Relaxed surfaces of TbThNi2 (Amm2)

Miller indices refer to the conventional cell with roughly a = 4.3 Å, b = 3.7 Å, c = 10.5 Å. A slab's termination, or an adsorbate's site, needn't be the most stable one. Unless it was free, the lattice is the bulk crystal's, which may come from another functional.

A (001) slab (6 Ni, 3 Tb and 3 Th atoms), relaxed in r2SCAN with the first 4 atoms held:
12
Lattice="3.6347 0 0 0 4.2534 0 0 0 29.1257" pbc="T T F"
Th 1.817 2.127 13.132
Ni 0 0 13.634
Ni 0 2.127 15.345
Tb 1.817 0 15.994
Th 0 2.127 7.83
Ni 1.817 0 8.391
Ni 1.817 2.127 9.954
Tb 0 0 10.657
Th 0 2.127 18.457
Ni 1.817 0 18.983
Ni 1.817 2.127 20.543
Tb 0 0 21.315
